Relaxed surfaces of In2Ge2O7 (C2/m)

Miller indices refer to the conventional cell with roughly a = 6.7 Å, b = 8.8 Å, c = 4.9 Å, beta = 102.5°. A slab's termination, or an adsorbate's site, needn't be the most stable one. Unless it was free, the lattice is the bulk crystal's, which may come from another functional.

A (110) slab (4 Ge, 4 In and 14 O atoms), relaxed in r2SCAN:
22
Lattice="4.9443 0 0 0.724 5.4927 0 0 0 23.8916" pbc="T T F"
O 2.271 1.952 7.062
O 4.772 4.934 7.355
In 0.831 3.202 7.866
Ge 3.223 0.832 8.039
O 4.401 1.893 8.874
O 2.043 0.286 9.222
O 1.489 3.367 9.848
Ge 2.43 4.684 10.529
In 4.969 2.156 10.944
O 3.856 4.021 11.276
O 0.755 0.225 11.584
O 3.465 1.37 12.307
O 1.089 3.066 12.616
In 4.919 4.932 12.948
Ge 2.514 2.404 13.362
O 3.455 3.721 14.044
O 2.178 1.309 14.669
O 5.488 5.194 15.018
Ge 0.998 0.763 15.853
In 4.114 3.886 16.025
O 5.117 2.154 16.537
O 2.673 5.136 16.83

A (111) slab (8 Ge, 8 In and 28 O atoms), relaxed in r2SCAN:
44
Lattice="5.5402 0 0 0.8406 7.848 0 0 0 26.5813" pbc="T T F"
O 4.01 1.352 7.326
O 3.198 4.682 7.424
In 4.711 3.41 7.983
O 1.965 7.204 8.073
Ge 5.23 0.404 8.227
O 6.002 4.908 8.378
Ge 2.096 5.393 8.536
O 0.652 1.863 8.58
In 2.509 1.081 9.005
O 4.926 7.51 9.327
O 3.524 2.837 9.657
O 2.613 5.45 10.252
O 2.11 0.414 11.012
In 4.318 6.497 11.092
Ge 4.215 3.04 11.251
O 5.227 4.469 11.341
O 5.117 1.592 11.446
Ge 0.725 0.459 12.082
O 6.138 6.835 12.125
In 1.598 4.908 12.176
O 2.909 3.187 12.396
O 3.142 6.257 12.888
O 1.106 1.024 13.693
O 1.339 4.093 14.185
In 2.65 2.372 14.405
O 3.65 0.445 14.456
Ge 3.523 6.822 14.499
O 4.671 5.688 15.135
O 4.561 2.812 15.24
Ge 5.573 4.24 15.33
In 5.471 0.784 15.489
O 2.138 6.866 15.569
O 1.635 1.83 16.33
O 0.724 4.443 16.924
O 5.703 7.619 17.254
In 1.739 6.199 17.577
Ge 2.152 1.887 18.045
O 3.596 5.417 18.002
O 3.786 2.372 18.204
Ge 4.558 6.876 18.354
O 2.283 0.077 18.508
In 5.077 3.87 18.599
O 1.05 2.598 19.157
O 5.778 5.929 19.255

A (20-1) slab (16 Ge, 16 In and 56 O atoms), relaxed in r2SCAN with the first 34 atoms held:
88
Lattice="6.9268 0 0 -2.6132 13.6049 0 0 0 26.4573" pbc="T T F"
O 4.798 1.759 11.44
O 3.492 8.561 11.44
Ge 3.448 2.874 11.531
Ge 2.142 9.676 11.531
In -0.02 2.224 11.714
In 3.432 6.403 11.714
In -1.327 9.027 11.714
In 2.125 13.205 11.714
Ge -0.037 5.753 11.897
Ge -1.343 12.556 11.897
O 6.847 0.066 11.988
O 5.54 6.868 11.988
O -0.391 4.153 12.526
O 1.468 6.403 12.526
O -1.697 10.956 12.526
O 0.161 13.205 12.526
O 3.212 3.069 13.229
O 1.905 9.872 13.229
O -0.112 1.985 13.931
O 3.65 6.538 13.931
O -1.419 8.788 13.931
O 2.343 13.34 13.931
O -0.423 6.072 14.47
O -1.729 12.875 14.47
Ge 6.461 0.385 14.56
Ge 5.154 7.187 14.56
In -0.482 3.914 14.743
In 1.685 6.538 14.743
In -1.789 10.716 14.743
In 0.379 13.34 14.743
Ge 2.976 3.264 14.927
Ge 1.669 10.067 14.927
O 1.626 4.38 15.017
O 0.319 11.182 15.017
O 5.445 0.184 7.345
O 1.948 0.175 7.954
O 5.731 4.894 7.961
O 0.672 7.086 7.982
O 4.512 11.351 8.053
O 1.74 4.289 8.197
O 0.473 11.066 8.157
In 2.55 11.89 8.423
Ge 0.356 5.456 8.519
Ge -0.962 12.173 8.524
O 3.827 2.482 8.637
O 2.567 9.369 8.632
Ge 5.132 1.226 8.685
In 1.672 2.05 8.707
In 3.855 4.625 8.716
In 0.448 8.991 8.699
Ge 3.751 8.363 9.315
O -0.337 2.017 9.402
O 3.472 6.667 9.499
O -1.547 8.862 9.529
O 1.903 13.479 9.687
O 0.432 5.38 10.276
O -0.885 12.1 10.285
O 1.932 2.287 10.869
O 3.798 4.472 10.882
O 0.681 8.949 10.884
O 2.532 11.214 10.851
O 2.585 1.726 15.607
O 4.437 3.992 15.573
O 1.32 8.469 15.575
O 3.186 10.653 15.588
O 6.003 0.841 16.172
O 4.686 7.561 16.181
O 0.601 13.066 16.77
O -0.263 4.079 16.929
O 1.645 6.273 16.958
Ge 1.367 4.578 17.142
O -1.472 10.924 17.055
In 1.262 8.315 17.742
In 3.445 10.89 17.75
O 2.55 3.572 17.825
In 4.669 3.95 17.758
O 1.29 10.459 17.82
Ge -0.014 11.715 17.772
Ge 6.08 0.768 17.933
Ge 4.762 7.485 17.939
In 2.567 1.051 18.034
O 4.645 1.874 18.3
O 3.378 8.652 18.26
O 0.606 1.59 18.404
O 4.446 5.855 18.475
O -0.613 8.046 18.497
O 3.169 12.766 18.503
O -0.328 12.756 19.113

A (132) slab (12 Ge, 12 In and 42 O atoms), relaxed in r2SCAN with the first 22 atoms held:
66
Lattice="7.8929 0 0 3.1622 10.5129 0 0 0 23.5155" pbc="T T F"
O 0.964 0.419 10.624
O 3.085 7.414 10.61
O 1.249 3.135 10.661
Ge 7.325 1.253 10.815
In 2.827 1.64 10.763
O 6.118 0.023 10.898
In 4.677 8.92 11.033
Ge 8.072 9.306 10.98
O 6.255 7.425 11.134
O 4.419 3.146 11.185
O 6.54 10.141 11.171
O 7.226 2.134 12.331
O 8.267 5.652 12.344
O 8.552 8.368 12.381
Ge 6.735 6.487 12.535
In 2.237 6.873 12.483
O 5.528 5.256 12.618
Ge 4.32 4.026 12.7
In 8.818 3.64 12.753
O 2.503 2.145 12.854
O 2.788 4.861 12.892
O 3.829 8.379 12.905
O 3.397 0.318 6.816
O 3.996 10.181 6.935
O 5.668 2.624 7.093
O 6.782 8.14 7.099
Ge 5.524 9.497 7.423
Ge 4.646 1.279 7.541
In 7.688 1.419 7.503
O 5.994 0.088 7.585
O 2.611 7.471 7.639
In 8.836 8.59 7.6
O 1.028 3.032 7.743
O 4.611 5.719 8.858
O 3.903 1.98 8.969
In 6.433 6.927 9.047
O 5.172 8.706 8.968
Ge 3.045 6.546 9.053
In 5.285 3.666 9.224
Ge 8.643 3.985 9.175
O 7.08 4.878 9.217
O 1.831 5.344 9.267
O 6.916 2.188 9.413
O 8.157 8.277 9.542
O 6.65 7.516 13.974
O 4.729 3.091 14.102
O 5.084 10.448 14.248
O 4.566 0.402 14.299
Ge 3.002 1.294 14.34
In 6.36 1.614 14.291
O 7.742 3.299 14.547
O 9.635 7.087 14.547
In 8.374 8.866 14.468
Ge 3.87 9.246 14.462
O 10.196 10.074 14.657
O 2.724 2.248 15.773
O 5.651 5.192 15.931
In 5.972 7.203 15.915
O 4.303 8.322 15.876
In 3.957 3.86 16.013
Ge 6.999 4.001 15.974
Ge 9.284 6.296 16.092
O 5.977 2.656 16.422
O 8.026 7.653 16.416
O 2.918 5.612 16.58
O 8.248 4.961 16.7
